Relaxed structures: P63/mmc Ru2B3(10-10) on R-3m PdCoO2(01-12)

1 cell of Ru2B3(10-10) on 2 of PdCoO2(01-12), with [1-210] along [2-1-10]; the film is strained by −3.1% and −3.9% in the plane and +2.3% along its normal. The learned potential PET-MAD placed the film on the substrate, for up to three pairs of terminations. DFT then relaxed up to 6 Å on each side of the interface, with the rest of the substrate held and the rest of the film rigid, and the same atoms of each slab alone.

The interface (30 B, 10 Co, 20 O, 10 Pd and 20 Ru atoms), relaxed in r2SCAN+rVV10:
90
Lattice="2.817 0 0 0 12.266 0 0 0 38.4" pbc="T T F"
O 1.409 2.368 7.591
O 1.409 8.501 7.591
Co 0.001 3.41 8.134
Co 0.001 9.543 8.134
Pd 1.411 0.484 8.162
Pd 1.411 6.617 8.162
O 1.41 4.635 8.578
O 1.41 10.768 8.578
O 0.001 3.045 9.937
O 0.001 9.178 9.937
Co 1.408 4.186 10.44
Co 1.408 10.319 10.44
Pd 0.001 1.116 10.469
Pd 0.001 7.249 10.469
O 0.001 5.323 10.978
O 0.001 11.457 10.978
O 1.41 3.7 12.273
O 1.41 9.833 12.273
Pd 1.409 1.773 12.802
Co 0 4.839 12.802
Pd 1.409 7.906 12.802
Co 0 10.972 12.802
O 1.408 5.982 13.336
O 1.408 12.111 13.329
O 2.817 4.338 14.617
O 0 10.456 14.62
Pd 2.817 2.396 15.116
Co 1.408 5.475 15.165
Pd 2.817 8.52 15.158
Co 1.408 11.6 15.151
O 0 0.476 15.671
O 2.817 6.6 15.727
O 1.408 4.936 16.968
O 1.408 11.087 16.968
Pd 1.408 2.994 17.392
Co 2.817 12.195 17.543
Co 2.816 6.004 17.573
Pd 1.408 9.165 17.551
O 1.408 1.073 18.031
O 1.408 7.144 18.097
B 1.407 6.98 19.499
B 1.407 4.16 19.705
B 1.407 9.456 19.706
Ru 1.407 2.061 19.829
Ru 1.407 11.604 19.826
Ru 2.816 5.521 20.485
B 2.816 3.417 20.592
B 2.816 10.232 20.581
B 2.816 0.706 20.675
Ru 2.816 8.165 20.681
Ru 2.815 2.071 22.341
B 2.815 4.197 22.256
B 2.815 6.818 22.306
B 2.815 9.517 22.318
Ru 2.816 11.625 22.341
B 1.407 0.714 23.209
B 1.407 3.409 23.196
Ru 1.407 5.502 23.189
Ru 1.407 8.182 23.226
B 1.407 10.285 23.208
Ru 1.407 2.062 24.904
B 1.407 4.156 24.893
B 1.407 6.845 24.898
B 1.407 9.535 24.89
Ru 1.408 11.629 24.904
B 2.816 0.712 25.774
B 2.815 3.402 25.78
Ru 2.816 5.497 25.769
Ru 2.816 8.195 25.765
B 2.815 10.289 25.778
Ru 2.815 2.057 27.448
Ru 2.816 11.632 27.448
B 2.815 4.163 27.472
B 2.814 6.846 27.474
B 2.814 9.529 27.47
B 1.407 0.711 28.298
Ru 1.406 5.503 28.346
Ru 1.405 8.188 28.344
B 1.405 10.293 28.35
B 1.407 3.399 28.351
Ru 1.408 2.034 30.028
Ru 1.408 11.658 30.029
B 1.409 4.119 30.09
B 1.408 9.574 30.09
B 1.409 6.843 30.173
B 0 0.714 30.835
B 0.001 3.372 30.835
Ru 2.817 5.451 30.823
Ru 2.816 8.241 30.819
B 2.816 10.319 30.836

The strained slab of P63/mmc Ru2B3(10-10) alone (30 B and 20 Ru atoms), relaxed in r2SCAN+rVV10:
50
Lattice="2.817 0 0 0 12.266 0 0 0 25.6" pbc="T T F"
Ru 1.407 2.025 7.316
B 1.407 4.097 7.274
B 1.407 6.773 7.304
B 1.407 9.449 7.274
Ru 1.407 11.521 7.316
B 2.816 0.64 8.016
B 2.816 3.361 8.037
B 2.816 10.185 8.036
Ru 2.816 5.45 8.101
Ru 2.816 8.095 8.101
Ru 2.815 1.987 9.792
B 2.815 4.091 9.774
B 2.815 6.773 9.817
B 2.816 9.455 9.773
Ru 2.816 11.559 9.792
B 1.407 0.64 10.662
B 1.407 3.318 10.665
Ru 1.407 5.427 10.68
Ru 1.407 8.119 10.679
B 1.407 10.228 10.664
Ru 1.407 1.99 12.369
B 1.407 4.084 12.358
B 1.407 6.772 12.362
B 1.407 9.462 12.355
Ru 1.408 11.556 12.369
B 2.816 0.64 13.238
B 2.815 3.33 13.245
Ru 2.816 5.424 13.234
Ru 2.816 8.123 13.23
B 2.815 10.216 13.243
Ru 2.815 1.984 14.912
B 2.815 4.09 14.936
B 2.814 6.773 14.939
B 2.814 9.457 14.935
Ru 2.816 11.559 14.912
B 1.407 0.639 15.762
B 1.407 3.327 15.815
Ru 1.406 5.431 15.811
Ru 1.405 8.115 15.809
B 1.405 10.221 15.815
Ru 1.408 1.961 17.493
Ru 1.408 11.585 17.494
B 1.409 4.046 17.555
B 1.409 6.771 17.638
B 1.408 9.501 17.554
B 0 0.641 18.3
B 0.001 3.3 18.299
Ru 2.817 5.379 18.288
Ru 2.816 8.168 18.284
B 2.816 10.246 18.301
